Relaxed structures: P63/mmc Mg(0001) on Fddd RuAl2(001)

9 cells of Mg(0001) on 4 of RuAl2(001), with [2-1-10] along [110]; the film is strained by −0.3% and −2.5% in the plane and +0.8% along its normal. The learned potential PET-MAD placed the film on the substrate, for up to three pairs of terminations. DFT then relaxed up to 6 Å on each side of the interface, with the rest of the substrate held and the rest of the film rigid, and the same atoms of each slab alone.

The interface (Al88Mg45Ru44), relaxed in r2SCAN+rVV10:
177
Lattice="9.2459 0 0 4.4688 8.0941 0 0 0 48" pbc="T T F"
Al 3.486 0.654 6.564
Al 8.109 0.654 6.564
Al 3.365 3.387 6.561
Al 7.988 3.387 6.561
Al 5.72 4.701 6.564
Al 10.343 4.701 6.564
Al 5.599 7.434 6.561
Al 10.222 7.434 6.561
Ru 1.117 2.02 6.763
Ru 5.74 2.02 6.763
Ru 3.351 6.067 6.763
Ru 7.974 6.067 6.763
Al 2.26 1.321 8.831
Al 6.883 1.321 8.831
Al 4.587 2.719 8.829
Al 9.21 2.719 8.829
Al 4.494 5.368 8.831
Al 9.117 5.368 8.831
Al 6.821 6.766 8.829
Al 11.444 6.766 8.829
Ru 2.232 4.043 8.908
Ru 6.855 4.043 8.908
Ru 4.466 8.09 8.908
Ru 9.089 8.09 8.908
Al 4.566 1.334 11.036
Al 9.189 1.334 11.036
Al 2.29 2.709 11.036
Al 6.913 2.709 11.036
Al 6.8 5.381 11.036
Al 11.423 5.381 11.036
Al 4.525 6.756 11.036
Al 9.148 6.756 11.036
Ru 4.545 4.045 11.065
Ru 9.168 4.045 11.065
Ru 6.779 8.092 11.065
Ru 11.402 8.092 11.065
Al 1.172 0.692 13.227
Al 5.795 0.692 13.227
Ru 3.429 2.024 13.227
Ru 8.052 2.024 13.227
Al 5.686 3.356 13.227
Al 10.309 3.356 13.227
Al 3.406 4.739 13.227
Al 8.029 4.739 13.227
Ru 5.663 6.071 13.227
Ru 10.286 6.071 13.227
Al 7.92 7.403 13.227
Al 12.543 7.403 13.227
Al 3.483 0.692 15.42
Al 8.106 0.692 15.42
Ru 1.117 2.024 15.42
Ru 5.74 2.024 15.42
Al 3.374 3.356 15.42
Al 7.997 3.356 15.42
Al 5.718 4.739 15.42
Al 10.341 4.739 15.42
Ru 3.352 6.071 15.42
Ru 7.975 6.071 15.42
Al 5.609 7.403 15.42
Al 10.232 7.403 15.42
Ru 0 0 17.613
Ru 4.623 0 17.613
Al 2.257 1.332 17.613
Al 6.88 1.332 17.613
Al 4.6 2.715 17.613
Al 9.223 2.715 17.613
Ru 2.234 4.047 17.613
Ru 6.857 4.047 17.613
Al 4.492 5.379 17.613
Al 9.114 5.379 17.613
Al 6.835 6.762 17.613
Al 11.458 6.762 17.613
Ru 2.312 0 19.806
Ru 6.934 0 19.806
Al 4.569 1.332 19.806
Al 9.191 1.332 19.806
Al 2.289 2.715 19.806
Al 6.912 2.715 19.806
Ru 4.546 4.047 19.806
Ru 9.169 4.047 19.806
Al 6.803 5.379 19.806
Al 11.426 5.379 19.806
Al 4.523 6.762 19.806
Al 9.146 6.762 19.806
Al 1.172 0.692 21.999
Al 5.795 0.692 21.999
Ru 3.429 2.024 21.999
Ru 8.052 2.024 21.999
Al 5.686 3.356 21.999
Al 10.309 3.356 21.999
Al 3.406 4.739 21.999
Al 8.029 4.739 21.999
Ru 5.663 6.071 21.999
Ru 10.286 6.071 21.999
Al 7.92 7.403 21.999
Al 12.543 7.403 21.999
Al 3.481 0.69 24.193
Al 8.106 0.691 24.185
Ru 5.736 2.026 24.191
Ru 10.359 2.025 24.192
Al 3.378 3.352 24.193
Al 7.997 3.355 24.192
Al 5.71 4.742 24.193
Al 10.334 4.739 24.192
Ru 3.349 6.067 24.19
Ru 7.975 6.069 24.194
Al 5.605 7.404 24.192
Al 10.224 7.404 24.183
Ru 4.631 0 26.385
Ru 9.23 0 26.382
Al 2.252 1.342 26.382
Al 6.878 1.315 26.367
Al 4.6 2.709 26.41
Al 9.208 2.708 26.403
Ru 2.228 4.038 26.373
Ru 6.854 4.052 26.375
Al 4.484 5.383 26.404
Al 9.12 5.382 26.408
Al 6.828 6.751 26.381
Al 11.456 6.787 26.362
Al 6.874 2.733 28.494
Al 11.411 5.364 28.478
Ru 6.766 8.093 28.482
Ru 6.936 0.004 28.602
Al 4.58 1.298 28.633
Al 9.223 1.306 28.62
Al 2.278 2.734 28.613
Ru 9.159 4.032 28.611
Ru 4.542 4.056 28.609
Al 6.834 5.363 28.61
Al 4.491 6.777 28.624
Al 9.103 6.801 28.623
Mg 3.928 2.746 31.07
Mg 10.03 2.752 31.08
Mg 5.36 5.337 31.073
Mg 8.514 5.304 31.069
Mg 11.603 5.367 31.148
Mg 6.899 8.077 31.072
Mg 10.035 8.076 31.093
Mg 12.984 8.07 31.105
Mg 7.014 2.674 31.188
Mg 0.892 0.902 33.594
Mg 3.979 0.903 33.586
Mg 2.382 3.583 33.624
Mg 3.88 6.286 33.619
Mg 6.959 6.283 33.58
Mg 10.035 6.285 33.609
Mg 7.053 0.893 33.677
Mg 5.46 3.59 33.665
Mg 8.554 3.593 33.68
Mg 3.912 2.672 36.181
Mg 6.994 2.672 36.181
Mg 10.076 2.672 36.181
Mg 5.402 5.37 36.181
Mg 8.484 5.37 36.181
Mg 11.566 5.37 36.181
Mg 6.892 8.068 36.181
Mg 9.974 8.068 36.181
Mg 13.056 8.068 36.181
Mg 0.893 0.888 38.793
Mg 3.975 0.888 38.793
Mg 7.057 0.888 38.793
Mg 2.382 3.586 38.793
Mg 5.464 3.586 38.793
Mg 8.546 3.586 38.793
Mg 3.872 6.284 38.793
Mg 6.954 6.284 38.793
Mg 10.036 6.284 38.793
Mg 3.912 2.672 41.426
Mg 6.994 2.672 41.426
Mg 10.076 2.672 41.426
Mg 5.402 5.37 41.426
Mg 8.484 5.37 41.426
Mg 11.566 5.37 41.426
Mg 6.891 8.068 41.426
Mg 9.973 8.068 41.426
Mg 13.055 8.068 41.426

The strained slab of P63/mmc Mg(0001) alone (Mg45), relaxed in r2SCAN+rVV10:
45
Lattice="9.2459 0 0 4.4688 8.0941 0 0 0 24" pbc="T T F"
Mg 3.896 2.667 6.76
Mg 6.978 2.666 6.756
Mg 10.06 2.667 6.758
Mg 5.386 5.364 6.758
Mg 8.467 5.365 6.761
Mg 11.55 5.366 6.759
Mg 6.875 8.062 6.759
Mg 9.957 8.062 6.756
Mg 13.039 8.063 6.759
Mg 0.886 0.893 9.392
Mg 3.967 0.892 9.391
Mg 7.048 0.89 9.392
Mg 2.379 3.59 9.393
Mg 5.461 3.589 9.39
Mg 8.542 3.587 9.39
Mg 3.867 6.287 9.391
Mg 6.945 6.286 9.394
Mg 10.028 6.287 9.392
Mg 3.894 2.665 11.998
Mg 6.976 2.665 11.998
Mg 10.057 2.665 11.998
Mg 5.383 5.363 11.998
Mg 8.465 5.363 11.998
Mg 11.547 5.363 11.998
Mg 6.873 8.061 11.998
Mg 9.955 8.061 11.998
Mg 13.037 8.061 11.998
Mg 0.874 0.88 14.611
Mg 3.956 0.88 14.611
Mg 7.038 0.88 14.611
Mg 2.364 3.578 14.611
Mg 5.446 3.578 14.611
Mg 8.527 3.578 14.611
Mg 3.853 6.276 14.611
Mg 6.935 6.276 14.611
Mg 10.017 6.276 14.611
Mg 3.893 2.665 17.244
Mg 6.975 2.665 17.244
Mg 10.057 2.665 17.244
Mg 5.383 5.363 17.244
Mg 8.465 5.363 17.244
Mg 11.547 5.363 17.244
Mg 6.873 8.061 17.244
Mg 9.955 8.061 17.244
Mg 13.037 8.061 17.244
